Relaxed point defects in ZnLi4Ge2Te3S4 (Cc)

Each is one defect in a periodic cell, named by the atoms that it adds and removes. Nearby atoms may have rearranged, and its site needn't be the most stable one. Unless it was free, the lattice is the bulk crystal's, which may come from another functional.

Te in place of one Zn atom (Ge8Li16S16Te13Zn3, charge +3, atomic moments summing to 0.6 μB), loosely relaxed in r2SCAN+rVV10:
56
Lattice="-8.9045 3.538 -0.0103 0.4029 0 -10.4773 -8.9045 -10.6139 -0.0103" pbc="T T T"
Zn -8.565 -2.538 -10.398
S -5.369 -5.888 -10.196
Li -13.132 -4.42 -9.956
S -5.601 1.043 -9.954
Te -8.292 -8.937 -9.913
S -10.945 -8.312 -9.611
S -10.431 -1.405 -9.52
Li -4.861 -1.176 -9.545
S -14.838 -6.016 -9.079
S -6.668 -2.653 -9.029
Li -10.473 0.946 -9.003
Li -10.44 -6.035 -8.733
Ge -6.091 -4.734 -8.472
Ge -14.747 -8.126 -8.365
S -3.088 -1.065 -7.98
S -12.021 -4.446 -7.866
Ge -2.374 0.986 -7.835
Ge -11.171 -2.414 -7.666
Te -8.001 -6.032 -7.279
Li -14.621 -4.305 -7.336
Te -8.233 1.92 -7.26
Li -6.968 -1.782 -6.87
Te -8.927 -9.632 -6.597
Te -4.214 -4.54 -6.632
Te -12.972 -8.2 -6.452
Te -9.395 -2.081 -5.853
Li -3.59 -1.859 -5.807
Li -12.338 -5.42 -5.704
Zn -8.635 -4.512 -5.178
S -14.587 -4.898 -4.987
S -5.727 -1.232 -4.958
Zn -8.593 2.077 -4.62
Li -5.106 -6.144 -4.325
S -10.448 -5.734 -4.328
S -1.758 -2.211 -4.276
Li -5.065 0.897 -4.272
S -6.845 -4.485 -3.687
Li -10.553 -1.082 -3.599
Li -10.457 -8.021 -3.503
S -6.745 2.436 -3.452
Ge -15.097 -6.013 -3.19
Ge -6.375 -2.364 -3.185
S -3.14 0.96 -2.92
S -12.149 -2.671 -2.806
Ge -11.257 -4.652 -2.533
Ge -2.477 -1.073 -2.469
Te -8.089 -8.083 -2.126
Te -8.299 -1.09 -2.025
Te -13.109 -6.223 -1.553
Li -7.207 -5.479 -1.553
Te -4.397 -2.481 -1.446
Li -7.339 1.389 -1.385
Li -4.01 1.596 -0.787
Li -12.585 -1.605 -0.691
Te -9.685 2.337 -0.558
Te -9.675 -4.99 -0.524

Te in place of one Zn atom (Ge8Li16S16Te13Zn3, charge +1, atomic moments summing to 0.6 μB), loosely relaxed in r2SCAN+rVV10:
56
Lattice="-8.9045 3.538 -0.0103 0.4029 0 -10.4773 -8.9045 -10.6139 -0.0103" pbc="T T T"
Zn -8.482 -2.489 -10.364
S -5.335 -5.782 -10.211
S -5.428 1.141 -10.184
Te -8.286 -8.951 -9.944
Li -13.435 -4.419 -9.724
Li -4.813 -1.088 -9.609
S -10.879 -8.263 -9.469
S -10.376 -1.376 -9.513
S -6.619 -2.557 -8.951
S -14.982 -6.118 -8.879
Li -10.323 1.006 -8.89
Li -10.317 -5.992 -8.768
Ge -6.038 -4.659 -8.449
Ge -5.984 2.275 -8.399
S -3.038 -0.996 -7.992
S -11.907 -4.466 -7.94
Ge -11.103 -2.443 -7.68
Ge -2.349 1.052 -7.668
Te -8.006 1.112 -7.36
Te -7.934 -5.978 -7.32
Li -15.712 -4.917 -6.917
Li -7.005 -1.419 -6.879
Te -4.121 -4.516 -6.651
Te -13.114 -8.211 -6.48
Te -9.272 -9.279 -6.041
Li -12.373 -5.465 -5.831
Te -9.358 -2.188 -5.83
Li -3.474 -1.874 -5.827
Zn -8.654 -4.609 -5.162
Zn -8.674 2.459 -5.182
S -14.516 -4.825 -4.903
S -5.622 -1.32 -4.949
Li -5.022 -6.075 -4.364
S -10.53 -5.756 -4.306
Li -5.128 0.895 -4.27
S -10.55 1.347 -4.319
Li -10.435 -8.147 -3.759
S -6.829 -4.55 -3.687
S -6.878 2.507 -3.656
Li -10.479 -1.032 -3.631
Ge -15.122 -6.039 -3.186
Ge -6.31 -2.429 -3.189
S -3.163 0.966 -2.897
S -12.1 -2.609 -2.804
Ge -11.288 -4.625 -2.52
Ge -2.427 -1.07 -2.54
Te -8.144 -8.126 -2.102
Te -8.226 -1.114 -2.044
Li -7.193 -5.548 -1.566
Te -13.188 -6.122 -1.462
Te -4.32 -2.533 -1.468
Li -7.302 1.419 -1.549
Li -12.714 -8.859 -0.774
Li -12.517 -1.643 -0.659
Te -9.623 -4.94 -0.555
Te -9.661 2.299 -0.589

Te in place of one Ge atom (Ge7Li16S16Te13Zn4, charge +2), loosely relaxed in r2SCAN+rVV10:
56
Lattice="-8.9045 3.538 -0.0103 0.4029 0 -10.4773 -8.9045 -10.6139 -0.0103" pbc="T T T"
Zn -8.447 -9.547 -10.433
Zn -8.495 -2.543 -10.438
S -5.438 1.251 -10.289
S -5.382 -5.712 -10.009
Li -13.878 -4.533 -9.7
S -10.354 -8.415 -9.644
S -10.338 -1.303 -9.623
Li -4.866 -0.949 -9.567
S -15.567 -6.104 -8.951
S -6.721 -2.414 -8.928
Li -10.246 -6.103 -8.826
Li -10.222 1.074 -8.838
Ge -6.079 2.39 -8.51
Ge -6.127 -4.51 -8.341
S -12.034 -4.588 -8.093
S -2.969 -0.923 -8.114
Ge -11.09 -9.505 -7.848
Te -10.992 -2.529 -7.637
Te -7.948 1.072 -7.297
Te -8.007 -5.775 -7.151
Li -7.043 -8.423 -6.883
Te -13.016 -8.083 -6.782
Li -7.144 -1.466 -6.726
Te -4.063 -4.191 -6.579
Te -9.426 -9.232 -5.914
Li -12.348 -5.517 -5.873
Li -3.06 -1.416 -5.833
S -5.347 -1.831 -5.174
Zn -8.584 2.549 -5.211
S -14.459 -4.875 -5.036
Zn -8.619 -4.599 -4.852
Te -9.167 -1.988 -4.878
Li -5.089 0.861 -4.594
Li -13.926 -2.657 -4.419
S -10.594 -5.701 -4.265
S -10.428 1.396 -4.24
S -6.743 2.536 -3.8
Li -10.549 -8.108 -3.67
S -6.729 -4.77 -3.504
Li -11.219 -0.735 -3.487
Ge -15.153 -5.963 -3.263
Ge -6.014 -2.699 -3.239
S -3.308 0.915 -2.896
S -12.283 -2.659 -2.666
Ge -11.388 -4.653 -2.452
Ge -2.343 -1.003 -2.486
Te -8.01 -1.214 -2.403
Te -8.211 -8.227 -2.147
Li -7.21 1.514 -1.734
Te -13.274 -6.13 -1.423
Li -7.197 -5.806 -1.422
Te -4.202 -2.578 -1.407
Li -12.587 -8.781 -0.712
Te -9.612 -4.92 -0.581
Te -9.549 2.15 -0.599
Li -12.62 -1.719 -0.549

Te in place of one Ge atom (Ge7Li16S16Te13Zn4, charge +1, atomic moments summing to 0.7 μB), loosely relaxed in r2SCAN+rVV10:
56
Lattice="-8.9045 3.538 -0.0103 0.4029 0 -10.4773 -8.9045 -10.6139 -0.0103" pbc="T T T"
Zn -8.474 -9.538 -10.392
S -5.414 1.274 -10.226
S -5.3 -5.755 -10.085
S -10.225 -1.107 -9.777
S -10.378 -8.423 -9.578
Li -13.82 -4.569 -9.648
Li -4.843 -0.961 -9.598
S -6.654 -2.462 -8.957
S -15.565 -6.1 -8.939
Li -10.19 1.132 -8.85
Li -10.304 -6.114 -8.8
Ge -6.078 2.402 -8.456
Ge -6.075 -4.563 -8.41
S -2.975 -0.931 -8.092
S -12.123 -4.772 -7.927
Ge -11.101 -9.521 -7.776
Te -11.002 -2.608 -7.793
Te -7.954 1.099 -7.278
Te -7.961 -5.872 -7.246
Li -7 -8.467 -6.857
Li -7.129 -1.464 -6.82
Te -13.042 -8.133 -6.699
Te -4.055 -4.385 -6.643
Te -9.396 -9.231 -5.875
Li -3.214 -1.672 -5.887
Li -12.378 -5.563 -5.711
Te -9.376 -2.101 -5.397
Zn -8.613 2.529 -5.151
S -5.458 -1.606 -5.12
S -14.493 -4.867 -4.955
Zn -8.64 -4.608 -5.002
Li -5.109 0.825 -4.494
Li -5.029 -6.155 -4.39
S -10.498 1.398 -4.267
S -10.552 -5.729 -4.212
S -6.774 2.534 -3.723
Li -10.503 -8.12 -3.622
S -6.78 -4.67 -3.584
Li -10.798 -0.853 -3.408
Ge -6.149 -2.562 -3.256
Ge -15.173 -5.969 -3.185
S -3.289 0.955 -2.854
S -12.208 -2.626 -2.728
Ge -2.395 -1.01 -2.495
Ge -11.345 -4.624 -2.425
Te -8.116 -1.143 -2.326
Te -8.202 -8.181 -2.069
Li -7.2 1.415 -1.673
Li -7.209 -5.7 -1.456
Te -4.28 -2.53 -1.457
Te -13.242 -6.099 -1.412
Li -12.582 -8.766 -0.67
Li -12.541 -1.609 -0.628
Te -9.555 2.19 -0.631
Te -9.629 -4.847 -0.496
Zn -8.822 -2.398 -0.049

Li in place of one S atom (Ge8Li17S15Te12Zn4, charge +1), loosely relaxed in r2SCAN+rVV10:
56
Lattice="-8.9045 3.538 -0.0103 0.4029 0 -10.4773 -8.9045 -10.6139 -0.0103" pbc="T T T"
Zn -8.429 -2.477 -10.359
Zn -8.461 -9.488 -10.339
S -5.318 -5.646 -10.181
S -5.296 1.187 -10.038
Li -13.74 -4.429 -9.62
S -10.333 -8.456 -9.454
S -10.307 -1.388 -9.481
S -15.457 -6.072 -8.95
Li -10.283 -6.094 -8.802
S -6.565 -2.38 -8.835
Li -10.318 0.916 -8.76
Ge -6 -4.554 -8.405
Ge -6.042 2.466 -8.334
Li -4.984 -0.257 -8.063
S -11.937 -4.495 -7.996
Ge -2.168 0.662 -7.849
Ge -11.092 -2.503 -7.694
Te -7.879 -5.938 -7.329
Te -7.989 1.157 -7.231
Li -6.982 -8.521 -6.816
Te -12.952 -8.24 -6.662
Te -3.991 -4.359 -6.713
Li -7.227 -1.449 -6.726
Te -9.41 -9.239 -5.891
Li -12.329 -5.515 -5.836
Te -9.473 -2.247 -5.724
Li -3.324 -1.82 -5.637
Zn -8.668 -4.683 -5.136
Zn -8.57 2.628 -5.052
S -5.542 -1.262 -5.04
S -14.436 -4.838 -4.943
Li -13.852 -2.565 -4.398
Li -5.033 1.02 -4.315
S -10.542 -5.763 -4.239
S -10.437 1.423 -4.198
S -6.775 -4.559 -3.742
Li -10.419 -8.141 -3.605
S -6.768 2.575 -3.585
Li -10.515 -0.948 -3.539
Ge -6.199 -2.464 -3.286
Ge -15.114 -5.911 -3.154
S -12.075 -2.579 -2.752
S -3.2 0.981 -2.724
Ge -11.265 -4.604 -2.456
Ge -2.353 -1.009 -2.413
Te -8.088 -1.083 -2.103
Te -8.143 -8.164 -2.025
Li -7.164 -5.639 -1.606
Te -4.238 -2.602 -1.529
Li -7.193 1.532 -1.474
Te -13.185 -6.037 -1.367
Li -12.49 -8.705 -0.562
Li -12.461 -1.721 -0.588
Te -9.535 -4.901 -0.533
Te -9.64 2.182 -0.437
Li -6.12 -1.089 -0.204

Li in place of one S atom (Ge8Li17S15Te12Zn4, charge +3), loosely relaxed in r2SCAN+rVV10:
56
Lattice="-8.9045 3.538 -0.0103 0.4029 0 -10.4773 -8.9045 -10.6139 -0.0103" pbc="T T T"
Zn -8.567 -9.549 -10.349
S -5.358 -5.779 -10.175
S -5.489 1.207 -10.178
Li -7.522 -0.04 -9.913
Li -13.939 -4.556 -9.676
Li -4.681 -1.04 -9.701
S -10.484 -8.442 -9.557
S -6.585 -2.522 -9.056
S -15.62 -6.133 -8.944
Li -10.384 -6.155 -8.669
Li -10.266 1.441 -8.705
Ge -6.124 -4.683 -8.441
Ge -6.105 2.41 -8.406
S -12.173 -4.639 -7.929
S -3.129 -0.881 -7.947
Ge -11.186 -9.483 -7.72
Te -7.972 -6.034 -7.306
Te -8.015 1.053 -7.265
Ge -11.505 -2.786 -7.155
Li -7.021 -1.467 -6.942
Li -6.97 -8.574 -6.829
Te -4.14 -4.368 -6.687
Te -13.116 -8.102 -6.635
Te -9.431 -9.204 -5.874
Te -9.431 -2.307 -5.896
Li -12.489 -5.576 -5.702
Li -3.357 -1.629 -5.748
Zn -8.675 -4.745 -5.1
Zn -8.722 2.571 -5.106
S -5.609 -1.471 -5.049
S -14.549 -4.755 -4.908
Li -5.144 0.865 -4.415
S -10.605 -5.779 -4.261
S -10.531 1.341 -4.288
Li -5.116 -6.074 -4.232
S -6.819 2.59 -3.786
Li -10.498 -1.014 -3.678
Li -10.568 -8.159 -3.608
S -6.925 -4.605 -3.556
Ge -15.24 -5.917 -3.187
Ge -6.237 -2.513 -3.229
S -12.07 -2.581 -2.835
S -3.304 0.879 -2.824
Ge -11.387 -4.642 -2.503
Ge -2.449 -1.105 -2.506
Te -8.141 -1.049 -2.199
Te -8.309 -8.223 -2.039
Li -7.188 1.603 -1.693
Li -7.363 -5.76 -1.471
Te -4.299 -2.617 -1.458
Te -13.31 -6.073 -1.42
Li -12.648 -8.776 -0.689
Li -12.614 -1.739 -0.735
Te -9.637 2.133 -0.582
Te -9.808 -4.886 -0.426
Zn -8.389 -2.831 -0.36

Li in place of one S atom (Ge8Li17S15Te12Zn4, charge -1), loosely relaxed in r2SCAN+rVV10:
56
Lattice="-8.9045 3.538 -0.0103 0.4029 0 -10.4773 -8.9045 -10.6139 -0.0103" pbc="T T T"
Zn -8.467 -2.55 -10.408
Zn -8.455 -9.39 -10.304
S -5.307 -5.709 -10.121
S -5.332 1.119 -9.966
Li -13.704 -4.463 -9.54
S -10.316 -1.501 -9.456
S -10.343 -8.368 -9.429
Li -10.394 0.846 -9.045
S -15.455 -6.066 -8.921
S -6.647 -2.471 -8.893
Li -10.296 -6.059 -8.703
Ge -5.978 -4.562 -8.365
Ge -6.092 2.436 -8.301
Li -4.795 -0.539 -8.132
S -11.947 -4.5 -7.897
Ge -2.229 0.78 -7.812
Ge -11.104 -2.493 -7.611
Te -7.858 -5.957 -7.28
Te -8.151 1.253 -7.26
Li -7.234 -1.293 -6.866
Li -7.013 -8.554 -6.781
Te -12.947 -8.053 -6.71
Te -3.948 -4.295 -6.679
Li -3.034 -1.615 -5.874
Te -9.451 -9.223 -5.819
Li -12.326 -5.475 -5.77
S -5.203 -1.014 -5.823
Te -9.408 -2.253 -5.695
Zn -8.586 -4.682 -5.045
Zn -8.64 2.592 -4.991
S -14.458 -4.895 -4.909
Li -4.971 0.97 -4.525
Li -5.041 -6.125 -4.358
S -10.537 -5.775 -4.217
S -10.485 1.393 -4.128
S -6.726 -4.549 -3.717
S -6.785 2.515 -3.581
Li -10.471 -8.157 -3.519
Ge -6.021 -2.28 -3.49
Li -10.524 -0.989 -3.493
Ge -15.152 -5.97 -3.12
S -12.12 -2.639 -2.74
S -3.279 0.939 -2.709
Ge -11.29 -4.65 -2.429
Ge -2.413 -1.052 -2.322
Te -8.12 -8.094 -2.006
Te -8.238 -1.143 -2.023
Li -7.104 -5.507 -1.596
Li -7.258 1.382 -1.477
Te -13.21 -6.082 -1.346
Te -4.161 -2.606 -1.199
Li -12.462 -1.697 -0.58
Li -12.529 -8.752 -0.529
Te -9.576 -4.994 -0.511
Te -9.566 2.323 -0.441
Li -6.246 -1.147 -0.258

Li in place of one S atom (Ge8Li17S15Te12Zn4, charge -3), relaxed in r2SCAN+rVV10:
56
Lattice="-8.9045 3.538 -0.0103 0.4029 0 -10.4773 -8.9045 -10.6139 -0.0103" pbc="T T T"
Zn -8.475 -2.585 -10.445
Zn -8.367 -9.35 -10.306
S -5.367 -5.711 -10.169
S -5.348 1.144 -9.962
Li -13.67 -4.419 -9.582
S -10.282 -8.358 -9.484
S -10.357 -1.549 -9.54
Li -10.698 0.833 -9.185
S -15.375 -5.928 -9.044
S -6.764 -2.532 -8.849
Li -10.338 -6.128 -8.641
Ge -6.03 -4.599 -8.377
Ge -6.281 2.467 -8.137
S -11.945 -4.483 -7.905
Li -4.651 0.109 -7.872
Ge -2.063 0.847 -7.756
Ge -11.082 -2.48 -7.637
Te -7.858 -6.054 -7.257
Te -8.921 1.062 -7.185
Li -15.751 -5.063 -6.869
Li -7.281 -1.124 -6.882
Te -12.695 -7.964 -6.694
Te -3.99 -4.327 -6.709
Li -2.918 -1.679 -6.044
Te -9.234 -9.241 -5.8
Li -12.241 -5.495 -5.777
S -5.194 -0.991 -5.847
Te -9.369 -2.363 -5.686
Zn -8.558 -4.746 -5.05
Zn -8.711 2.459 -5.022
S -14.369 -4.897 -4.917
Li -4.846 1.026 -4.609
Li -4.997 -6.117 -4.374
S -10.507 -5.811 -4.191
S -1.724 -2.132 -4.019
Li -10.529 -8.237 -3.656
S -6.693 -4.552 -3.715
S -6.782 2.46 -3.638
Ge -5.92 -2.289 -3.451
Li -10.428 -0.987 -3.523
Ge -15.168 -6.012 -3.189
S -12.065 -2.638 -2.764
S -3.29 0.932 -2.665
Ge -11.298 -4.68 -2.434
Ge -2.438 -1.057 -2.197
Te -8.15 -8.141 -2.121
Te -8.127 -1.174 -2.054
Li -7.17 -5.564 -1.636
Te -13.24 -6.073 -1.363
Li -7.191 1.391 -1.433
Te -4.2 -2.575 -1.029
Li -12.529 -1.697 -0.626
Li -12.573 -8.794 -0.465
Te -9.611 -5.029 -0.508
Te -9.522 2.344 -0.381
Li -6.222 -1.087 -0.05

Li in place of one S atom (Ge8Li17S15Te12Zn4, charge +2, atomic moments summing to 0.6 μB), loosely relaxed in r2SCAN+rVV10:
56
Lattice="-8.9045 3.538 -0.0103 0.4029 0 -10.4773 -8.9045 -10.6139 -0.0103" pbc="T T T"
Zn -8.575 -9.57 -10.333
S -5.375 -5.765 -10.194
S -5.491 1.212 -10.145
Li -7.505 -0.076 -9.858
Li -13.876 -4.554 -9.641
Li -4.69 -1.038 -9.647
S -10.489 -8.477 -9.525
S -6.592 -2.506 -9.011
S -15.616 -6.122 -8.949
Li -10.442 -6.171 -8.687
Li -10.307 1.341 -8.65
Ge -6.079 -4.674 -8.415
Ge -6.106 2.427 -8.369
S -12.156 -4.673 -7.964
S -3.134 -0.903 -7.897
Ge -11.281 -2.659 -7.832
Ge -11.194 -9.507 -7.674
Te -7.995 -5.98 -7.34
Te -7.992 1.031 -7.244
Li -6.98 -8.495 -6.861
Li -7.04 -1.539 -6.824
Te -4.127 -4.533 -6.711
Te -13.086 -8.045 -6.617
Te -9.493 -2.278 -5.997
Te -9.404 -9.236 -5.866
Li -3.465 -1.905 -5.794
Li -12.429 -5.383 -5.728
Zn -8.703 -4.632 -5.165
Zn -8.746 2.53 -5.089
S -5.604 -1.35 -4.959
S -14.57 -4.771 -4.912
Li -5.078 0.936 -4.369
Li -5.095 -6.058 -4.315
S -10.585 -5.75 -4.266
S -10.576 1.335 -4.27
Li -10.517 -1.053 -3.739
S -6.844 2.567 -3.745
Li -10.536 -8.141 -3.623
S -6.924 -4.564 -3.621
Ge -15.251 -5.929 -3.186
Ge -6.259 -2.479 -3.209
S -12.095 -2.576 -2.803
S -3.259 0.91 -2.769
Ge -11.378 -4.631 -2.505
Ge -2.476 -1.11 -2.481
Te -8.206 -1.078 -2.145
Te -8.301 -8.229 -2.014
Li -7.225 1.568 -1.654
Li -7.339 -5.737 -1.527
Te -13.304 -6.068 -1.431
Te -4.317 -2.607 -1.423
Li -12.657 -8.763 -0.649
Li -12.567 -1.756 -0.65
Te -9.672 2.112 -0.535
Te -9.794 -4.921 -0.441
Zn -8.418 -2.843 -0.28

Li in place of one S atom (Ge8Li17S15Te12Zn4, charge -2, atomic moments summing to 0.6 μB), relaxed in r2SCAN+rVV10:
56
Lattice="-8.9045 3.538 -0.0103 0.4029 0 -10.4773 -8.9045 -10.6139 -0.0103" pbc="T T T"
Zn -8.415 -2.512 -10.402
Zn -8.511 -9.456 -10.273
S -5.289 -5.729 -10.17
S -5.316 1.128 -10.008
S -10.36 -8.295 -9.496
Li -13.734 -4.42 -9.477
S -10.283 -1.478 -9.525
S -6.585 -2.433 -8.958
S -15.506 -6.085 -8.92
Li -10.496 0.758 -8.718
Li -10.418 -6.005 -8.622
Ge -5.862 -4.573 -8.303
Li -4.693 -0.79 -8.29
Ge -6.066 2.421 -8.312
Ge -2.33 0.837 -7.955
S -11.991 -4.338 -7.816
Ge -11.06 -2.334 -7.594
Te -7.97 -6.03 -7.325
Te -8.075 1.165 -7.237
Li -7.095 -8.55 -6.783
Te -12.889 -7.938 -6.759
Te -3.578 -3.841 -6.755
Li -7.006 -1.339 -6.847
S -4.92 -0.897 -5.971
Te -9.523 -9.319 -5.861
Li -12.345 -5.375 -5.737
Te -9.22 -2.336 -5.725
Li -2.715 -0.746 -5.496
Zn -8.599 -4.825 -5.087
Zn -8.607 2.528 -5
S -14.525 -4.936 -4.892
Li -5.017 1.011 -4.567
Li -5.117 -6.225 -4.196
S -10.585 -5.818 -4.204
S -10.433 1.357 -4.083
Li -10.475 -8.192 -3.582
S -6.846 -4.735 -3.597
Ge -6.221 -2.45 -3.628
Li -10.479 -1.068 -3.646
S -6.806 2.467 -3.512
Ge -15.179 -6.009 -3.088
S -12.075 -2.663 -2.792
S -3.262 0.891 -2.772
Ge -11.276 -4.674 -2.408
Ge -2.436 -1.117 -2.31
Te -8.224 -1.162 -2.081
Te -8.198 -8.214 -2.002
Li -7.213 -5.661 -1.477
Te -4.33 -2.67 -1.493
Li -7.385 1.387 -1.392
Te -13.236 -6.065 -1.311
Li -12.533 -8.738 -0.609
Li -12.477 -1.705 -0.618
Te -9.626 -4.964 -0.446
Li -6.243 -1.139 -0.322
Te -9.751 2.257 -0.273

Li in place of one Te atom (Ge8Li17S16Te11Zn4, charge +1), loosely relaxed in r2SCAN+rVV10:
56
Lattice="-8.9045 3.538 -0.0103 0.4029 0 -10.4773 -8.9045 -10.6139 -0.0103" pbc="T T T"
Zn -8.48 -2.497 -10.451
Zn -8.234 -9.104 -10.354
S -5.39 -5.827 -10.274
S -5.353 1.206 -10.299
S -10.386 -8.682 -9.75
Li -13.615 -4.508 -9.743
Li -4.767 -1.086 -9.655
S -10.397 -1.364 -9.636
Li -10.169 1.115 -9.324
Li -10.3 -6.213 -8.965
S -15.369 -6.079 -9.042
S -6.619 -2.549 -9.03
Ge -5.988 2.377 -8.559
Ge -6.07 -4.662 -8.538
S -11.866 -4.562 -8.136
S -2.891 -1.11 -8.004
Ge -11.15 -2.511 -7.844
Ge -2.127 0.961 -7.817
Te -7.934 1.098 -7.481
Te -7.975 -5.974 -7.386
Li -6.9 -8.461 -6.963
Li -6.993 -1.465 -6.939
Te -12.961 -8.146 -6.799
Te -4.134 -4.597 -6.742
Li -10.877 0.711 -6.551
Te -9.283 -9.314 -6.001
Li -12.285 -5.413 -5.951
Te -9.418 -2.171 -5.971
Zn -8.624 -4.58 -5.204
Zn -8.609 2.41 -5.213
S -5.565 -1.296 -5.061
Li -3.227 -0.724 -5.12
S -14.446 -4.933 -5.038
Li -5.067 -6.153 -4.437
S -10.523 -5.697 -4.372
Li -5.213 0.995 -4.348
S -10.456 1.341 -4.292
Li -10.484 -8.096 -3.796
S -6.776 -4.477 -3.772
Li -10.515 -1.04 -3.702
S -6.896 2.523 -3.624
Ge -15.134 -5.983 -3.242
Ge -6.19 -2.363 -3.243
S -3.137 0.857 -3.097
S -12.137 -2.593 -2.873
Ge -11.294 -4.593 -2.572
Ge -2.023 -0.983 -2.259
Te -8.181 -8.145 -2.202
Te -8.233 -1.138 -2.141
Li -7.201 -5.573 -1.687
Li -7.329 1.357 -1.587
Te -13.182 -6.096 -1.509
Te -4.231 -2.458 -1.515
Li -12.597 -8.827 -0.976
Li -12.616 -1.587 -0.748
Te -9.604 -4.934 -0.636

Li in place of one Te atom (Ge8Li17S16Te11Zn4, charge +3), relaxed in r2SCAN+rVV10:
56
Lattice="-8.9045 3.538 -0.0103 0.4029 0 -10.4773 -8.9045 -10.6139 -0.0103" pbc="T T T"
Zn -8.506 -2.615 -10.434
Zn -8.269 -9.042 -10.277
S -5.343 -5.673 -10.288
S -5.538 1.203 -10.082
Li -13.651 -4.403 -9.666
Li -7.551 -0.113 -9.712
S -10.376 -8.517 -9.602
S -10.245 -1.246 -9.56
Li -4.742 -1.043 -9.567
S -6.633 -2.487 -8.968
Li -10.316 -6.087 -8.888
S -15.429 -5.978 -8.93
Ge -6.05 -4.64 -8.489
Li -10.258 0.959 -8.536
Ge -6.053 2.523 -8.368
S -11.817 -4.379 -8.108
S -2.945 -0.938 -8.063
Ge -11.025 -2.378 -7.753
Ge -11.085 -9.525 -7.732
Te -7.969 -5.937 -7.374
Te -7.886 1.169 -7.139
Li -7.01 -8.439 -6.833
Te -12.918 -7.912 -6.766
Li -6.86 -1.447 -6.798
Te -4.119 -4.567 -6.694
Li -3.367 -2.046 -6.046
Li -12.328 -5.198 -5.919
Te -9.423 -9.143 -5.829
Te -9.332 -2.115 -5.826
Zn -8.755 -4.599 -5.214
S -14.509 -4.904 -4.97
Zn -8.85 2.643 -5.02
S -5.381 -1.334 -4.663
Li -5.316 1.291 -4.709
Li -5.091 -6.161 -4.386
S -10.618 -5.712 -4.346
S -1.795 -2.105 -4.21
S -6.899 -4.56 -3.744
Li -10.63 -1.013 -3.664
Li -10.724 -8.075 -3.633
S -7.033 2.573 -3.598
Ge -15.205 -5.965 -3.187
Ge -3.487 -1.05 -3.239
Ge -6.413 -2.558 -2.997
S -12.179 -2.605 -2.815
S -3.656 1.084 -2.839
Ge -11.364 -4.621 -2.544
Te -8.29 -8.185 -2.176
Te -8.272 -1.049 -2.073
Li -6.31 1.087 -1.946
Li -7.253 -5.706 -1.649
Te -13.258 -6.082 -1.44
Te -4.374 -2.602 -1.356
Li -12.652 -8.8 -0.557
Te -9.644 -4.95 -0.642
Li -12.423 -1.798 -0.609

Li in place of one Te atom (Ge8Li17S16Te11Zn4, charge -1), loosely relaxed in r2SCAN+rVV10:
56
Lattice="-8.9045 3.538 -0.0103 0.4029 0 -10.4773 -8.9045 -10.6139 -0.0103" pbc="T T T"
Zn -8.469 -9.542 -10.401
Zn -8.524 -2.432 -10.347
S -5.378 -5.688 -10.171
S -5.312 1.275 -10.177
S -10.419 -8.489 -9.556
S -10.396 -1.338 -9.578
Li -4.878 -1.027 -9.595
Li -13.77 -4.381 -9.525
S -15.537 -6.091 -8.951
S -6.659 -2.474 -9.041
Li -10.221 0.94 -8.897
Li -10.398 -5.925 -8.723
Ge -6.067 2.408 -8.437
Ge -5.785 -4.503 -8.238
S -12.004 -4.323 -7.95
S -3.017 -1.09 -7.936
Ge -2.236 0.988 -7.772
Ge -11.444 -2.112 -7.596
Te -7.942 -5.941 -7.399
Te -7.907 0.981 -7.311
Li -7.058 -8.424 -6.886
Li -6.984 -1.576 -6.899
Te -13.005 -8.124 -6.666
Li -4.022 -3.356 -6.504
Te -9.402 -9.416 -5.889
Li -12.297 -5.355 -5.879
Te -9.329 -2.246 -5.906
Li -3.044 -0.706 -5.398
Zn -8.647 -4.65 -5.268
Zn -8.681 2.301 -5.153
S -5.345 -1.626 -5.104
S -14.513 -4.996 -4.984
Li -5.287 0.801 -4.462
S -10.541 -5.785 -4.309
S -10.593 1.191 -4.31
Li -5.18 -6.353 -4.113
Li -10.487 -8.161 -3.68
S -6.815 -4.635 -3.715
Li -10.338 -1.207 -3.688
S -6.883 2.441 -3.642
Ge -15.206 -6.048 -3.182
Ge -6.204 -2.539 -3.244
S -3.252 0.783 -2.98
S -12.089 -2.634 -2.861
Ge -11.288 -4.66 -2.523
Ge -2.429 -1.224 -2.475
Te -8.083 -1.149 -2.159
Te -8.198 -8.174 -2.085
Li -7.233 -5.605 -1.518
Li -7.192 1.329 -1.546
Te -13.237 -6.106 -1.435
Te -4.302 -2.661 -1.422
Li -12.545 -8.785 -0.785
Li -12.533 -1.852 -0.61
Te -9.579 2.168 -0.601
Te -9.653 -4.926 -0.546
